Relaxed surfaces of BaCu4Al4 (I4/mmm)

Miller indices refer to the conventional cell with roughly a = 4.2 Å, c = 16.7 Å. A slab's termination, or an adsorbate's site, needn't be the most stable one. Unless it was free, the lattice is the bulk crystal's, which may come from another functional.

A (001) slab (16 Al, 4 Ba and 16 Cu atoms), relaxed in r2SCAN:
36
Lattice="4.2958 0 0 0 8.5917 0 0 0 32.6191" pbc="T T F"
Ba 0 0 7.912
Al 2.148 2.242 9.33
Al 2.148 6.35 9.33
Cu 2.148 0 10.626
Cu 0 2.203 10.669
Cu 2.148 4.296 10.74
Cu 0 6.388 10.669
Al 0 0 11.96
Al 2.148 2.147 12.125
Al 0 4.296 12.085
Al 2.148 6.445 12.125
Cu 2.148 0 13.46
Cu 0 2.148 13.497
Cu 2.148 4.296 13.532
Cu 0 6.444 13.497
Al 0 0 14.782
Al 0 4.296 14.859
Ba 2.148 2.112 16.31
Ba 2.148 6.48 16.31
Al 0 0 17.837
Al 0 4.296 17.76
Cu 0 2.148 19.122
Cu 2.148 4.296 19.087
Cu 0 6.444 19.122
Cu 2.148 0 19.159
Al 2.148 2.147 20.494
Al 0 4.296 20.534
Al 2.148 6.445 20.494
Al 0 0 20.659
Cu 2.148 4.296 21.88
Cu 2.148 0 21.993
Cu 0 2.203 21.95
Cu 0 6.388 21.95
Al 2.148 2.242 23.29
Al 2.148 6.35 23.29
Ba 0 0 24.707

A (001) slab (8 Al, 2 Ba and 8 Cu atoms), relaxed in r2SCAN with the first 6 atoms held:
18
Lattice="4.2958 0 0 0 4.2958 0 0 0 31.1347" pbc="T T F"
Al 2.148 2.148 12.154
Cu 2.148 0 13.503
Cu 0 2.148 13.503
Al 0 0 14.825
Ba 2.148 2.148 16.31
Al 0 0 17.794
Ba 0 0 7.925
Al 2.148 2.148 9.396
Cu 2.148 0 10.704
Cu 0 2.148 10.704
Al 0 0 12.038
Cu 2.148 0 19.084
Cu 0 2.148 19.084
Al 2.148 2.148 20.368
Al 0 0 20.562
Cu 2.148 0 21.888
Cu 0 2.148 21.888
Al 2.148 2.148 23.102

A (100) slab (20 Al, 5 Ba and 20 Cu atoms), relaxed in r2SCAN:
45
Lattice="4.2958 0 0 0 16.8191 0 0 0 24.3917" pbc="T T F"
Ba 0 0 7.551
Al 0 4.2 7.822
Al 0 6.932 7.801
Al 0 9.887 7.801
Al 0 12.619 7.822
Cu 2.148 5.544 7.997
Cu 2.148 11.275 7.997
Cu 2.148 2.953 8.091
Cu 2.148 13.867 8.091
Al 2.148 1.391 9.949
Ba 2.148 8.41 9.908
Al 2.148 15.429 9.949
Cu 0 2.793 9.954
Cu 0 14.026 9.954
Cu 0 5.594 10.065
Cu 0 11.225 10.065
Al 2.148 4.258 10.159
Al 2.148 12.561 10.159
Ba 0 0 12.196
Cu 2.148 2.711 12.196
Al 0 4.102 12.196
Cu 2.148 5.648 12.196
Al 0 6.961 12.196
Al 0 9.858 12.196
Cu 2.148 11.172 12.196
Al 0 12.717 12.196
Cu 2.148 14.109 12.196
Al 2.148 4.258 14.233
Al 2.148 12.561 14.233
Cu 0 5.594 14.326
Cu 0 11.225 14.326
Al 2.148 1.391 14.442
Cu 0 2.793 14.437
Cu 0 14.026 14.437
Al 2.148 15.429 14.442
Ba 2.148 8.41 14.484
Cu 2.148 2.953 16.301
Cu 2.148 13.867 16.301
Cu 2.148 5.544 16.394
Cu 2.148 11.275 16.394
Al 0 4.2 16.57
Al 0 6.932 16.591
Al 0 9.887 16.591
Al 0 12.619 16.57
Ba 0 0 16.841

A (101) slab (12 Al, 3 Ba and 12 Cu atoms), relaxed in r2SCAN:
27
Lattice="4.2958 0 0 -2.1479 8.6795 0 0 0 27.5519" pbc="T T F"
Al 2.148 1.267 7.735
Cu 0 2.33 8.389
Al 2.148 3.78 8.577
Ba 2.148 7.577 9.12
Cu 0 4.734 9.16
Cu 2.148 1.725 10.231
Al 0 2.898 10.838
Cu 2.148 4.42 11
Al 0 5.735 11.343
Al 0 8.511 11.841
Cu 0 1.032 12.508
Al 2.148 2.531 12.717
Cu 0 3.884 13.221
Ba 2.148 6.553 13.776
Cu 2.148 0.543 14.331
Al 0 1.896 14.834
Cu 2.148 3.396 15.044
Al 0 4.596 15.711
Al 0 7.372 16.209
Cu 0 0.007 16.552
Al 2.148 1.529 16.714
Cu 0 2.702 17.321
Ba 2.148 5.53 18.432
Cu 0 8.373 18.392
Al 0 0.647 18.975
Cu 2.148 2.097 19.163
Al 0 3.16 19.817

A (103) slab (12 Al, 3 Ba and 12 Cu atoms), relaxed in r2SCAN with the first 11 atoms held:
27
Lattice="4.2958 0 0 -2.1479 10.5945 0 0 0 26.0251" pbc="T T F"
Cu 0 3.141 11.305
Cu 0 10.21 11.31
Al 0 0.686 12.13
Al 0 7.854 12.21
Cu 2.148 1.834 13.01
Ba 2.148 5.369 13.013
Cu 2.148 8.903 13.015
Al 0 2.884 13.815
Al 0 10.052 13.895
Cu 0 0.528 14.715
Cu 0 7.597 14.72
Cu 2.146 2.421 8.264
Al -0.002 3.556 8.726
Al 2.149 0.03 8.824
Ba 2.148 8.077 9.321
Cu 0.001 1.164 9.459
Cu 2.146 4.521 9.675
Al -0.001 5.547 10.491
Al 2.149 2.101 10.621
Al 2.147 8.636 15.404
Al 0.001 5.191 15.534
Cu 2.15 6.217 16.35
Cu -0.001 9.574 16.566
Ba 2.148 2.661 16.704
Al -0.002 0.113 17.202
Al 0.002 7.181 17.299
Cu 2.15 8.317 17.761
